Relaxed structures from a DFT study of the etch step *NH + HCl(g) → Cl (on 1 H) + *NH-H (HCl splitting its H-Cl bond) on AlN(10-10), with one F on each top Al and one H on each top N

They can include metastable forms, forms that only their symmetry keeps from distorting, and reference structures, such as a clean host or a free molecule. Many lattices were held, and may come from another functional. Learned potentials proposed many of the starting structures, and made any amorphous part.

A slab (48 Al, 1 Cl, 12 F, 13 H and 48 N atoms), relaxed in r2SCAN+rVV10 with the first 60 atoms held:
122
Lattice="10.556 0 0 -4.6852 8.7729 0 0 0 27.5" pbc="T T F"
F 1.662 0.183 6
F 4.399 1.645 6
F 7.137 3.107 6
F -0.681 4.57 6
F 2.057 6.031 6
F 4.794 7.494 6
H 8.136 1.237 6.637
H 0.318 2.699 6.636
H 3.056 4.161 6.636
H 5.794 5.623 6.637
H -2.025 7.085 6.637
H 0.713 8.548 6.637
Al 1.38 0.71 7.552
N 8.307 0.917 7.597
Al 4.118 2.172 7.552
N 0.489 2.379 7.597
Al 6.856 3.635 7.552
N 3.227 3.841 7.597
Al -0.963 5.097 7.552
N 5.964 5.304 7.597
Al 1.775 6.559 7.552
N -1.854 6.766 7.597
Al 4.513 8.021 7.552
N 0.884 8.228 7.597
Al 6.636 0.751 8.45
N 3.015 0.944 8.467
Al -1.182 2.213 8.45
N 5.753 2.406 8.467
Al 1.556 3.675 8.45
N -2.065 3.868 8.467
Al 4.294 5.137 8.45
N 0.672 5.33 8.467
Al -3.524 6.599 8.45
N 3.41 6.792 8.467
Al -0.787 8.061 8.45
N -4.408 8.254 8.467
N 6.924 0.213 10.236
N -0.894 1.675 10.236
N 1.843 3.137 10.236
N 4.581 4.599 10.236
N -3.237 6.062 10.236
N -0.499 7.524 10.236
Al 0 0 10.25
Al 2.738 1.462 10.25
Al 5.476 2.924 10.25
Al -2.342 4.386 10.25
Al 0.395 5.848 10.25
Al 3.133 7.311 10.25
Al 5.278 0.001 11.14
Al 8.015 1.463 11.14
Al 0.197 2.925 11.14
Al 2.935 4.387 11.14
Al 5.673 5.849 11.14
Al -2.145 7.311 11.14
N 1.646 0.213 11.15
N 4.383 1.675 11.15
N 7.121 3.137 11.151
N -0.697 4.6 11.15
N 2.041 6.062 11.15
N 4.779 7.524 11.15
Al 1.369 0.733 12.939
N 8.292 0.944 12.928
Al 4.106 2.195 12.939
N 0.475 2.407 12.928
Al 6.844 3.656 12.939
N 3.213 3.869 12.929
Al -0.974 5.119 12.938
N 5.95 5.33 12.928
Al 1.764 6.581 12.939
N -1.867 6.793 12.927
Al 4.501 8.043 12.939
N 0.87 8.255 12.928
Al 6.646 0.732 13.826
N 3.015 0.945 13.842
Al -1.17 2.193 13.826
N 5.752 2.406 13.841
Al 1.567 3.656 13.827
N -2.065 3.867 13.838
Al 4.304 5.12 13.827
N 0.673 5.33 13.84
Al -3.515 6.582 13.822
N 3.409 6.793 13.842
Al -0.776 8.043 13.826
N -4.409 8.256 13.839
Al -0.01 0.018 15.626
N 6.923 0.213 15.609
Al 2.727 1.482 15.628
N -0.893 1.674 15.61
Al 5.464 2.944 15.624
N 1.845 3.138 15.61
Al -2.353 4.408 15.619
N 4.583 4.6 15.61
Al 0.386 5.868 15.624
N -3.237 6.061 15.602
Al 3.122 7.332 15.627
N -0.499 7.522 15.609
N 1.663 0.186 16.471
Al 8.025 1.445 16.519
N 4.399 1.649 16.477
Al 0.209 2.905 16.521
N 7.135 3.114 16.47
Al 2.946 4.368 16.521
N -0.684 4.573 16.47
Al 5.685 5.834 16.513
N 2.054 6.035 16.477
Al -2.136 7.291 16.513
N 4.79 7.496 16.47
Al 0.603 8.754 16.521
H 1.476 0.467 17.444
H 4.227 1.969 17.439
H 6.97 3.426 17.435
H -0.852 4.888 17.433
H 1.885 6.356 17.439
H 4.659 7.809 17.443
F 8.279 0.949 18.085
F 0.482 2.415 18.086
F 3.244 3.851 18.076
F 6 5.323 18.075
F -1.879 6.739 18.069
F 0.87 8.218 18.074
H 6.707 7.04 19.442
Cl 6.155 8.196 19.566

A slab (48 Al, 1 Cl, 12 F, 13 H and 48 N atoms), relaxed in r2SCAN+rVV10 with the first 60 atoms held:
122
Lattice="10.556 0 0 -4.6852 8.7729 0 0 0 27.5" pbc="T T F"
F 1.662 0.183 6
F 4.399 1.645 6
F 7.137 3.107 6
F -0.681 4.57 6
F 2.057 6.031 6
F 4.794 7.494 6
H 8.136 1.237 6.637
H 0.318 2.699 6.636
H 3.056 4.161 6.636
H 5.794 5.623 6.637
H -2.025 7.085 6.637
H 0.713 8.548 6.637
Al 1.38 0.71 7.552
N 8.307 0.917 7.597
Al 4.118 2.172 7.552
N 0.489 2.379 7.597
Al 6.856 3.635 7.552
N 3.227 3.841 7.597
Al -0.963 5.097 7.552
N 5.964 5.304 7.597
Al 1.775 6.559 7.552
N -1.854 6.766 7.597
Al 4.513 8.021 7.552
N 0.884 8.228 7.597
Al 6.636 0.751 8.45
N 3.015 0.944 8.467
Al -1.182 2.213 8.45
N 5.753 2.406 8.467
Al 1.556 3.675 8.45
N -2.065 3.868 8.467
Al 4.294 5.137 8.45
N 0.672 5.33 8.467
Al -3.524 6.599 8.45
N 3.41 6.792 8.467
Al -0.787 8.061 8.45
N -4.408 8.254 8.467
N 6.924 0.213 10.236
N -0.894 1.675 10.236
N 1.843 3.137 10.236
N 4.581 4.599 10.236
N -3.237 6.062 10.236
N -0.499 7.524 10.236
Al 0 0 10.25
Al 2.738 1.462 10.25
Al 5.476 2.924 10.25
Al -2.342 4.386 10.25
Al 0.395 5.848 10.25
Al 3.133 7.311 10.25
Al 5.278 0.001 11.14
Al 8.015 1.463 11.14
Al 0.197 2.925 11.14
Al 2.935 4.387 11.14
Al 5.673 5.849 11.14
Al -2.145 7.311 11.14
N 1.646 0.213 11.15
N 4.383 1.675 11.15
N 7.121 3.137 11.151
N -0.697 4.6 11.15
N 2.041 6.062 11.15
N 4.779 7.524 11.15
Al 1.374 0.737 12.932
N 8.293 0.943 12.93
Al 4.111 2.197 12.941
N 0.479 2.413 12.928
Al 6.843 3.659 12.94
N 3.216 3.867 12.934
Al -0.978 5.117 12.94
N 5.95 5.331 12.933
Al 1.757 6.579 12.933
N -1.868 6.79 12.933
Al 4.505 8.035 12.943
N 0.863 8.255 12.929
Al 6.644 0.729 13.819
N 3.02 0.947 13.841
Al -1.166 2.195 13.816
Al 1.569 3.66 13.827
N 8.487 3.866 13.849
Al 4.303 5.126 13.835
N 0.666 5.328 13.841
Al 7.036 6.587 13.832
N 3.39 6.784 13.813
Al -0.78 8.042 13.827
N -4.39 8.267 13.81
N 5.757 2.409 13.851
N 6.91 0.211 15.606
Al 2.725 1.482 15.619
N -0.881 1.685 15.601
Al 5.474 2.946 15.636
N 1.846 3.141 15.62
Al 8.196 4.403 15.634
N 4.597 4.599 15.633
Al 0.387 5.872 15.619
N 7.312 6.05 15.626
Al 3.163 7.332 15.618
N -0.503 7.524 15.62
Al 5.838 8.759 15.614
Al 8.059 1.39 16.449
N 4.761 7.559 16.399
N 1.658 0.191 16.461
N 4.395 1.652 16.479
Al 0.21 2.912 16.512
N 7.161 3.066 16.513
Al 2.951 4.379 16.52
N -0.684 4.578 16.479
N 2.053 6.039 16.463
Al 5.613 5.966 16.483
Al -2.148 7.294 16.518
Al 0.598 8.756 16.514
H 1.466 0.487 17.425
H 4.212 1.966 17.439
H -0.844 4.903 17.439
H 1.909 6.367 17.425
H 6.994 3.384 17.474
F 0.369 2.37 18.089
F 3.215 3.862 18.089
F 5.852 5.6 18.147
F -1.878 6.793 18.091
F 0.945 8.312 18.089
F 8.321 0.949 18.181
H 8.955 0.206 18.594
H 5.468 6.884 18.915
Cl 5.245 8.009 19.636

A slab (48 Al, 1 Cl, 12 F, 13 H and 48 N atoms), relaxed in r2SCAN+rVV10 with the first 60 atoms held:
122
Lattice="10.556 0 0 -4.6852 8.7729 0 0 0 27.5" pbc="T T F"
F 1.662 0.183 6
F 4.399 1.645 6
F 7.137 3.107 6
F -0.681 4.57 6
F 2.057 6.031 6
F 4.794 7.494 6
H 8.136 1.237 6.637
H 0.318 2.699 6.636
H 3.056 4.161 6.636
H 5.794 5.623 6.637
H -2.025 7.085 6.637
H 0.713 8.548 6.637
Al 1.38 0.71 7.552
N 8.307 0.917 7.597
Al 4.118 2.172 7.552
N 0.489 2.379 7.597
Al 6.856 3.635 7.552
N 3.227 3.841 7.597
Al -0.963 5.097 7.552
N 5.964 5.304 7.597
Al 1.775 6.559 7.552
N -1.854 6.766 7.597
Al 4.513 8.021 7.552
N 0.884 8.228 7.597
Al 6.636 0.751 8.45
N 3.015 0.944 8.467
Al -1.182 2.213 8.45
N 5.753 2.406 8.467
Al 1.556 3.675 8.45
N -2.065 3.868 8.467
Al 4.294 5.137 8.45
N 0.672 5.33 8.467
Al -3.524 6.599 8.45
N 3.41 6.792 8.467
Al -0.787 8.061 8.45
N -4.408 8.254 8.467
N 6.924 0.213 10.236
N -0.894 1.675 10.236
N 1.843 3.137 10.236
N 4.581 4.599 10.236
N -3.237 6.062 10.236
N -0.499 7.524 10.236
Al 0 0 10.25
Al 2.738 1.462 10.25
Al 5.476 2.924 10.25
Al -2.342 4.386 10.25
Al 0.395 5.848 10.25
Al 3.133 7.311 10.25
Al 5.278 0.001 11.14
Al 8.015 1.463 11.14
Al 0.197 2.925 11.14
Al 2.935 4.387 11.14
Al 5.673 5.849 11.14
Al -2.145 7.311 11.14
N 1.646 0.213 11.15
N 4.383 1.675 11.15
N 7.121 3.137 11.151
N -0.697 4.6 11.15
N 2.041 6.062 11.15
N 4.779 7.524 11.15
Al 1.374 0.737 12.933
N 8.294 0.943 12.93
Al 4.11 2.197 12.941
N 0.479 2.413 12.929
Al 6.843 3.659 12.94
N 3.215 3.867 12.933
Al -0.978 5.117 12.941
N 5.951 5.331 12.933
Al 1.757 6.579 12.932
N -1.869 6.789 12.934
Al 4.506 8.035 12.943
N 0.863 8.255 12.928
Al 6.644 0.729 13.816
N 3.02 0.947 13.841
Al -1.166 2.194 13.818
N 5.758 2.408 13.849
Al 1.569 3.66 13.827
Al 4.303 5.126 13.832
N 0.667 5.328 13.841
Al 7.036 6.587 13.835
N 3.391 6.784 13.81
Al -0.78 8.042 13.828
N -4.39 8.267 13.813
N 8.486 3.866 13.851
N 6.91 0.208 15.601
Al 2.725 1.482 15.619
N -0.883 1.686 15.606
Al 5.473 2.947 15.634
N 1.847 3.141 15.62
Al 8.198 4.401 15.636
N 4.596 4.599 15.625
Al 0.388 5.871 15.619
N 7.312 6.049 15.633
Al 3.165 7.33 15.614
N -0.502 7.524 15.621
Al 5.838 8.76 15.619
Al 8.054 1.388 16.448
N 4.761 7.557 16.401
N 1.66 0.192 16.463
N 4.395 1.652 16.479
Al 0.211 2.912 16.514
N 7.16 3.065 16.514
Al 2.953 4.38 16.518
N -0.683 4.578 16.479
N 2.054 6.04 16.461
Al 5.612 5.963 16.484
Al -2.146 7.295 16.521
Al 0.599 8.757 16.512
H 1.467 0.493 17.425
H 4.215 1.966 17.44
H -0.841 4.903 17.44
H 1.916 6.364 17.426
H 6.987 3.384 17.473
F 0.385 2.377 18.09
F 3.219 3.877 18.091
F 5.794 5.549 18.143
F -1.863 6.793 18.091
F 0.964 8.326 18.089
F 8.279 0.92 18.181
H 3.853 8.751 18.579
H 4.92 6.58 18.916
Cl 4.099 7.383 19.627

A slab (48 Al, 1 Cl, 12 F, 13 H and 48 N atoms), relaxed in r2SCAN+rVV10 with the first 60 atoms held:
122
Lattice="10.556 0 0 -4.6852 8.7729 0 0 0 27.5" pbc="T T F"
F 1.662 0.183 6
F 4.399 1.645 6
F 7.137 3.107 6
F -0.681 4.57 6
F 2.057 6.031 6
F 4.794 7.494 6
H 8.136 1.237 6.637
H 0.318 2.699 6.636
H 3.056 4.161 6.636
H 5.794 5.623 6.637
H -2.025 7.085 6.637
H 0.713 8.548 6.637
Al 1.38 0.71 7.552
N 8.307 0.917 7.597
Al 4.118 2.172 7.552
N 0.489 2.379 7.597
Al 6.856 3.635 7.552
N 3.227 3.841 7.597
Al -0.963 5.097 7.552
N 5.964 5.304 7.597
Al 1.775 6.559 7.552
N -1.854 6.766 7.597
Al 4.513 8.021 7.552
N 0.884 8.228 7.597
Al 6.636 0.751 8.45
N 3.015 0.944 8.467
Al -1.182 2.213 8.45
N 5.753 2.406 8.467
Al 1.556 3.675 8.45
N -2.065 3.868 8.467
Al 4.294 5.137 8.45
N 0.672 5.33 8.467
Al -3.524 6.599 8.45
N 3.41 6.792 8.467
Al -0.787 8.061 8.45
N -4.408 8.254 8.467
N 6.924 0.213 10.236
N -0.894 1.675 10.236
N 1.843 3.137 10.236
N 4.581 4.599 10.236
N -3.237 6.062 10.236
N -0.499 7.524 10.236
Al 0 0 10.25
Al 2.738 1.462 10.25
Al 5.476 2.924 10.25
Al -2.342 4.386 10.25
Al 0.395 5.848 10.25
Al 3.133 7.311 10.25
Al 5.278 0.001 11.14
Al 8.015 1.463 11.14
Al 0.197 2.925 11.14
Al 2.935 4.387 11.14
Al 5.673 5.849 11.14
Al -2.145 7.311 11.14
N 1.646 0.213 11.15
N 4.383 1.675 11.15
N 7.121 3.137 11.151
N -0.697 4.6 11.15
N 2.041 6.062 11.15
N 4.779 7.524 11.15
Al 1.369 0.733 12.939
N 8.293 0.944 12.928
Al 4.106 2.194 12.939
N 0.474 2.406 12.928
Al 6.845 3.656 12.939
N 3.212 3.868 12.928
Al -0.974 5.12 12.939
N 5.951 5.331 12.928
Al 1.764 6.581 12.94
N -1.867 6.793 12.928
Al 4.502 8.043 12.939
N 0.87 8.255 12.928
Al 6.648 0.731 13.826
N 3.015 0.943 13.84
Al -1.171 2.193 13.827
N 5.754 2.405 13.838
Al 1.565 3.657 13.826
N -2.065 3.868 13.84
Al 4.304 5.12 13.824
N 0.672 5.332 13.842
Al -3.514 6.582 13.825
N 3.41 6.794 13.839
Al -0.775 8.042 13.828
N -4.408 8.257 13.841
Al -0.011 0.019 15.627
N 6.926 0.21 15.609
Al 2.726 1.483 15.622
N 9.659 1.674 15.613
Al 5.464 2.947 15.619
N 1.841 3.136 15.607
Al -2.353 4.409 15.622
N 4.582 4.599 15.604
Al 0.387 5.868 15.629
N -3.233 6.064 15.606
Al 3.126 7.326 15.626
N -0.495 7.525 15.613
N 1.661 0.187 16.476
Al 8.021 1.447 16.517
N 4.397 1.652 16.467
Al 0.208 2.905 16.522
N 7.133 3.114 16.468
Al 2.948 4.365 16.517
N -0.684 4.572 16.477
Al 5.686 5.827 16.517
N 2.055 6.031 16.472
Al -2.133 7.292 16.521
N 4.798 7.496 16.471
Al 0.604 8.761 16.517
H 1.491 0.507 17.438
H 4.226 1.972 17.429
H 6.96 3.437 17.429
H -0.855 4.893 17.439
H 4.622 7.763 17.449
H 1.936 6.326 17.451
F 8.248 0.958 18.097
F 0.48 2.373 18.075
F 3.235 3.818 18.063
F 5.989 5.28 18.06
F -1.84 6.772 18.075
F 0.888 8.307 18.098
H 2.812 8.048 19.348
Cl 3.371 6.905 19.55

A slab (48 Al, 1 Cl, 12 F, 13 H and 48 N atoms), relaxed in r2SCAN+rVV10 with the first 60 atoms held:
122
Lattice="10.556 0 0 -4.6852 8.7729 0 0 0 27.5" pbc="T T F"
F 1.662 0.183 6
F 4.399 1.645 6
F 7.137 3.107 6
F -0.681 4.57 6
F 2.057 6.031 6
F 4.794 7.494 6
H 8.136 1.237 6.637
H 0.318 2.699 6.636
H 3.056 4.161 6.636
H 5.794 5.623 6.637
H -2.025 7.085 6.637
H 0.713 8.548 6.637
Al 1.38 0.71 7.552
N 8.307 0.917 7.597
Al 4.118 2.172 7.552
N 0.489 2.379 7.597
Al 6.856 3.635 7.552
N 3.227 3.841 7.597
Al -0.963 5.097 7.552
N 5.964 5.304 7.597
Al 1.775 6.559 7.552
N -1.854 6.766 7.597
Al 4.513 8.021 7.552
N 0.884 8.228 7.597
Al 6.636 0.751 8.45
N 3.015 0.944 8.467
Al -1.182 2.213 8.45
N 5.753 2.406 8.467
Al 1.556 3.675 8.45
N -2.065 3.868 8.467
Al 4.294 5.137 8.45
N 0.672 5.33 8.467
Al -3.524 6.599 8.45
N 3.41 6.792 8.467
Al -0.787 8.061 8.45
N -4.408 8.254 8.467
N 6.924 0.213 10.236
N -0.894 1.675 10.236
N 1.843 3.137 10.236
N 4.581 4.599 10.236
N -3.237 6.062 10.236
N -0.499 7.524 10.236
Al 0 0 10.25
Al 2.738 1.462 10.25
Al 5.476 2.924 10.25
Al -2.342 4.386 10.25
Al 0.395 5.848 10.25
Al 3.133 7.311 10.25
Al 5.278 0.001 11.14
Al 8.015 1.463 11.14
Al 0.197 2.925 11.14
Al 2.935 4.387 11.14
Al 5.673 5.849 11.14
Al -2.145 7.311 11.14
N 1.646 0.213 11.15
N 4.383 1.675 11.15
N 7.121 3.137 11.151
N -0.697 4.6 11.15
N 2.041 6.062 11.15
N 4.779 7.524 11.15
Al 1.369 0.733 12.938
N 8.292 0.944 12.928
Al 4.107 2.195 12.939
N 0.476 2.407 12.928
Al 6.844 3.657 12.939
N 3.213 3.869 12.929
Al -0.974 5.119 12.939
N 5.95 5.33 12.928
Al 1.764 6.581 12.939
N -1.867 6.793 12.928
Al 4.501 8.043 12.938
N 0.869 8.255 12.929
Al 6.645 0.733 13.826
N 3.016 0.943 13.84
Al -1.172 2.196 13.823
N 5.752 2.408 13.842
Al 1.567 3.658 13.825
N -2.066 3.869 13.838
Al 4.305 5.119 13.828
N 0.672 5.332 13.842
Al -3.513 6.579 13.825
N 3.41 6.792 13.84
Al -0.776 8.041 13.827
N -4.407 8.253 13.837
Al -0.012 0.023 15.617
N 6.921 0.212 15.607
Al 2.728 1.484 15.622
N -0.895 1.675 15.603
Al 5.466 2.944 15.629
N 1.847 3.139 15.606
Al -2.351 4.402 15.625
N 4.585 4.601 15.613
Al 0.386 5.867 15.628
N -3.235 6.059 15.609
Al 3.121 7.332 15.623
N -0.502 7.521 15.613
N 1.658 0.19 16.466
Al 8.027 1.441 16.517
N 4.397 1.648 16.477
Al 0.21 2.902 16.516
N 7.135 3.107 16.471
Al 2.947 4.368 16.521
N -0.678 4.571 16.469
Al 5.684 5.837 16.517
N 2.057 6.036 16.477
Al -2.14 7.296 16.516
N 4.792 7.502 16.467
Al 0.602 8.754 16.521
H 1.485 0.512 17.427
H 4.225 1.969 17.439
H 7.012 3.404 17.45
H -0.854 4.836 17.449
H 1.886 6.357 17.439
H 4.621 7.825 17.428
F 8.313 0.892 18.063
F 0.509 2.358 18.061
F 3.239 3.848 18.075
F 5.968 5.378 18.096
F -1.918 6.81 18.098
F 0.873 8.22 18.074
H -2.681 5.113 19.353
Cl -2.093 3.983 19.546

A slab (48 Al, 1 Cl, 12 F, 13 H and 48 N atoms), relaxed in r2SCAN+rVV10 with the first 60 atoms held:
122
Lattice="10.556 0 0 -4.6852 8.7729 0 0 0 27.5" pbc="T T F"
F 1.662 0.183 6
F 4.399 1.645 6
F 7.137 3.107 6
F -0.681 4.57 6
F 2.057 6.031 6
F 4.794 7.494 6
H 8.136 1.237 6.637
H 0.318 2.699 6.636
H 3.056 4.161 6.636
H 5.794 5.623 6.637
H -2.025 7.085 6.637
H 0.713 8.548 6.637
Al 1.38 0.71 7.552
N 8.307 0.917 7.597
Al 4.118 2.172 7.552
N 0.489 2.379 7.597
Al 6.856 3.635 7.552
N 3.227 3.841 7.597
Al -0.963 5.097 7.552
N 5.964 5.304 7.597
Al 1.775 6.559 7.552
N -1.854 6.766 7.597
Al 4.513 8.021 7.552
N 0.884 8.228 7.597
Al 6.636 0.751 8.45
N 3.015 0.944 8.467
Al -1.182 2.213 8.45
N 5.753 2.406 8.467
Al 1.556 3.675 8.45
N -2.065 3.868 8.467
Al 4.294 5.137 8.45
N 0.672 5.33 8.467
Al -3.524 6.599 8.45
N 3.41 6.792 8.467
Al -0.787 8.061 8.45
N -4.408 8.254 8.467
N 6.924 0.213 10.236
N -0.894 1.675 10.236
N 1.843 3.137 10.236
N 4.581 4.599 10.236
N -3.237 6.062 10.236
N -0.499 7.524 10.236
Al 0 0 10.25
Al 2.738 1.462 10.25
Al 5.476 2.924 10.25
Al -2.342 4.386 10.25
Al 0.395 5.848 10.25
Al 3.133 7.311 10.25
Al 5.278 0.001 11.14
Al 8.015 1.463 11.14
Al 0.197 2.925 11.14
Al 2.935 4.387 11.14
Al 5.673 5.849 11.14
Al -2.145 7.311 11.14
N 1.646 0.213 11.15
N 4.383 1.675 11.15
N 7.121 3.137 11.151
N -0.697 4.6 11.15
N 2.041 6.062 11.15
N 4.779 7.524 11.15
Al 1.373 0.727 12.943
N 8.286 0.936 12.918
Al 4.112 2.181 12.943
N 0.476 2.405 12.921
Al 6.831 3.666 12.934
N 3.228 3.861 12.914
Al -0.982 5.127 12.933
N 5.958 5.348 12.94
Al 1.767 6.599 12.924
N -1.87 6.798 12.944
Al 4.504 8.039 12.936
N 0.847 8.255 12.947
Al 6.64 0.733 13.828
Al 9.366 2.203 13.793
N 5.753 2.409 13.843
Al 1.58 3.667 13.785
N 8.475 3.877 13.823
Al 4.308 5.117 13.824
N 0.685 5.336 13.795
N 3.409 6.792 13.834
N -4.406 8.257 13.846
N 3.017 0.928 13.865
Al -3.498 6.59 13.875
Al -0.79 8.013 13.902
Al 10.488 0.037 15.598
N 6.907 0.215 15.599
Al 2.744 1.533 15.615
N 9.628 1.695 15.562
Al 5.467 2.933 15.635
N 1.867 3.176 15.557
Al 8.179 4.377 15.616
N 4.594 4.59 15.597
Al 0.465 5.856 15.568
Al 3.119 7.343 15.616
N -3.221 6.08 15.673
N -0.508 7.452 15.715
N -0.643 4.584 16.343
Al 0.209 2.932 16.394
Al 8.017 1.438 16.519
N 4.4 1.63 16.488
N 7.128 3.101 16.492
Al 2.97 4.367 16.52
Al 5.666 5.836 16.536
N 2.092 6.025 16.47
N 4.786 7.51 16.454
N 1.454 0.535 16.576
Al 0.6 8.729 16.587
Al -1.876 6.709 16.905
H -2.742 8.658 17.211
H 1.109 1.137 17.351
H 4.204 1.96 17.443
H -0.764 4.672 17.361
H 1.91 6.376 17.419
H 4.612 7.819 17.42
H 6.995 3.445 17.452
F 8.423 0.928 18.048
F 0.388 2.592 18.024
F 3.178 3.737 18.045
F -2.231 5.44 18.018
F 1.24 8.231 18.05
F 5.665 5.342 18.119
Cl -1.601 8.035 18.643

A slab (48 Al, 1 Cl, 12 F, 13 H and 48 N atoms), relaxed in r2SCAN+rVV10 with the first 60 atoms held:
122
Lattice="10.556 0 0 -4.6852 8.7729 0 0 0 27.5" pbc="T T F"
F 1.662 0.183 6
F 4.399 1.645 6
F 7.137 3.107 6
F -0.681 4.57 6
F 2.057 6.031 6
F 4.794 7.494 6
H 8.136 1.237 6.637
H 0.318 2.699 6.636
H 3.056 4.161 6.636
H 5.794 5.623 6.637
H -2.025 7.085 6.637
H 0.713 8.548 6.637
Al 1.38 0.71 7.552
N 8.307 0.917 7.597
Al 4.118 2.172 7.552
N 0.489 2.379 7.597
Al 6.856 3.635 7.552
N 3.227 3.841 7.597
Al -0.963 5.097 7.552
N 5.964 5.304 7.597
Al 1.775 6.559 7.552
N -1.854 6.766 7.597
Al 4.513 8.021 7.552
N 0.884 8.228 7.597
Al 6.636 0.751 8.45
N 3.015 0.944 8.467
Al -1.182 2.213 8.45
N 5.753 2.406 8.467
Al 1.556 3.675 8.45
N -2.065 3.868 8.467
Al 4.294 5.137 8.45
N 0.672 5.33 8.467
Al -3.524 6.599 8.45
N 3.41 6.792 8.467
Al -0.787 8.061 8.45
N -4.408 8.254 8.467
N 6.924 0.213 10.236
N -0.894 1.675 10.236
N 1.843 3.137 10.236
N 4.581 4.599 10.236
N -3.237 6.062 10.236
N -0.499 7.524 10.236
Al 0 0 10.25
Al 2.738 1.462 10.25
Al 5.476 2.924 10.25
Al -2.342 4.386 10.25
Al 0.395 5.848 10.25
Al 3.133 7.311 10.25
Al 5.278 0.001 11.14
Al 8.015 1.463 11.14
Al 0.197 2.925 11.14
Al 2.935 4.387 11.14
Al 5.673 5.849 11.14
Al -2.145 7.311 11.14
N 1.646 0.213 11.15
N 4.383 1.675 11.15
N 7.121 3.137 11.151
N -0.697 4.6 11.15
N 2.041 6.062 11.15
N 4.779 7.524 11.15
Al 1.37 0.724 12.94
N 8.282 0.943 12.925
Al 4.111 2.193 12.939
N 0.47 2.4 12.924
Al 6.841 3.662 12.936
N 3.213 3.867 12.923
Al -0.973 5.131 12.933
N 5.962 5.34 12.936
Al 1.765 6.589 12.933
N -1.867 6.795 12.932
Al 4.495 8.041 12.938
N 0.862 8.252 12.928
Al 6.631 0.725 13.848
N 3.017 0.94 13.837
Al 9.376 2.184 13.811
N 5.76 2.413 13.829
Al 1.567 3.648 13.811
Al 4.304 5.127 13.819
N 0.673 5.32 13.83
N 3.403 6.799 13.841
N 6.145 8.248 13.837
N -2.053 3.879 13.861
Al -3.496 6.586 13.863
Al -0.774 8.037 13.852
N 6.873 0.222 15.621
Al 2.744 1.474 15.616
N 9.625 1.653 15.583
Al 5.477 2.944 15.611
N 1.827 3.127 15.592
Al 8.147 4.411 15.608
N 4.589 4.593 15.58
Al 0.428 5.913 15.581
Al 3.087 7.355 15.632
N -0.5 7.49 15.618
Al 5.831 8.765 15.609
N -3.197 6.089 15.673
N 1.595 0.234 16.47
Al 7.99 1.416 16.527
N 4.407 1.696 16.463
Al 0.235 2.748 16.478
N 7.151 3.122 16.489
Al 2.967 4.348 16.503
Al 5.667 5.828 16.528
N 2.07 5.998 16.452
N 4.769 7.492 16.473
N -0.577 4.593 16.633
Al 0.496 8.727 16.736
Al -2.052 7.416 16.751
H -1.306 5.03 17.323
H 1.462 0.586 17.427
H 4.17 2.032 17.406
H 6.955 3.433 17.45
H 1.928 6.371 17.401
H 4.605 7.809 17.437
H 0.05 4.543 17.462
F -0.988 8.448 17.862
F 1.458 8.164 18.018
F 8.442 1.023 18.078
F 0.472 2.466 18.096
F 3.116 3.783 18.061
F 5.633 5.2 18.07
Cl -2.219 6.108 18.561

A slab (48 Al, 1 Cl, 12 F, 13 H and 48 N atoms), relaxed in r2SCAN+rVV10 with the first 60 atoms held:
122
Lattice="10.556 0 0 -4.6852 8.7729 0 0 0 27.5" pbc="T T F"
F 1.662 0.183 6
F 4.399 1.645 6
F 7.137 3.107 6
F -0.681 4.57 6
F 2.057 6.031 6
F 4.794 7.494 6
H 8.136 1.237 6.637
H 0.318 2.699 6.636
H 3.056 4.161 6.636
H 5.794 5.623 6.637
H -2.025 7.085 6.637
H 0.713 8.548 6.637
Al 1.38 0.71 7.552
N 8.307 0.917 7.597
Al 4.118 2.172 7.552
N 0.489 2.379 7.597
Al 6.856 3.635 7.552
N 3.227 3.841 7.597
Al -0.963 5.097 7.552
N 5.964 5.304 7.597
Al 1.775 6.559 7.552
N -1.854 6.766 7.597
Al 4.513 8.021 7.552
N 0.884 8.228 7.597
Al 6.636 0.751 8.45
N 3.015 0.944 8.467
Al -1.182 2.213 8.45
N 5.753 2.406 8.467
Al 1.556 3.675 8.45
N -2.065 3.868 8.467
Al 4.294 5.137 8.45
N 0.672 5.33 8.467
Al -3.524 6.599 8.45
N 3.41 6.792 8.467
Al -0.787 8.061 8.45
N -4.408 8.254 8.467
N 6.924 0.213 10.236
N -0.894 1.675 10.236
N 1.843 3.137 10.236
N 4.581 4.599 10.236
N -3.237 6.062 10.236
N -0.499 7.524 10.236
Al 0 0 10.25
Al 2.738 1.462 10.25
Al 5.476 2.924 10.25
Al -2.342 4.386 10.25
Al 0.395 5.848 10.25
Al 3.133 7.311 10.25
Al 5.278 0.001 11.14
Al 8.015 1.463 11.14
Al 0.197 2.925 11.14
Al 2.935 4.387 11.14
Al 5.673 5.849 11.14
Al -2.145 7.311 11.14
N 1.646 0.213 11.15
N 4.383 1.675 11.15
N 7.121 3.137 11.151
N -0.697 4.6 11.15
N 2.041 6.062 11.15
N 4.779 7.524 11.15
Al 1.369 0.733 12.939
N 8.293 0.944 12.928
Al 4.106 2.195 12.939
N 0.476 2.406 12.928
Al 6.844 3.656 12.939
N 3.212 3.868 12.929
Al -0.973 5.119 12.938
N 5.95 5.33 12.928
Al 1.764 6.581 12.939
N -1.867 6.793 12.928
Al 4.501 8.043 12.939
N 0.871 8.256 12.929
Al 6.648 0.732 13.828
N 3.015 0.946 13.842
Al -1.17 2.192 13.825
N 5.753 2.406 13.84
Al 1.567 3.655 13.828
N -2.065 3.867 13.837
Al 4.303 5.12 13.826
N 0.674 5.33 13.84
Al -3.514 6.582 13.823
N 3.409 6.794 13.842
Al -0.775 8.044 13.826
N -4.408 8.256 13.839
Al -0.008 0.015 15.625
N 6.928 0.215 15.613
Al 2.729 1.481 15.629
N -0.892 1.672 15.609
Al 5.464 2.946 15.623
N 1.841 3.135 15.613
Al -2.355 4.409 15.617
N 4.579 4.599 15.607
Al 0.386 5.871 15.622
N -3.236 6.062 15.604
Al 3.123 7.33 15.629
N -0.495 7.526 15.606
N 1.665 0.184 16.47
Al 8.027 1.45 16.517
N 4.4 1.65 16.478
Al 0.203 2.91 16.516
N 7.135 3.115 16.467
Al 2.945 4.368 16.522
N -0.685 4.576 16.466
Al 5.686 5.828 16.518
N 2.054 6.034 16.478
Al -2.132 7.289 16.517
N 4.792 7.493 16.472
Al 0.605 8.755 16.522
H 1.488 0.447 17.45
H 4.229 1.97 17.44
H 6.965 3.437 17.428
H -0.858 4.897 17.427
H 1.882 6.355 17.44
H 4.669 7.789 17.45
F 8.311 0.994 18.097
F 0.426 2.424 18.098
F 3.217 3.835 18.075
F 5.975 5.277 18.062
F -1.83 6.744 18.062
F 0.899 8.234 18.075
H -0.348 0.727 19.337
Cl -4.45 8.37 19.548
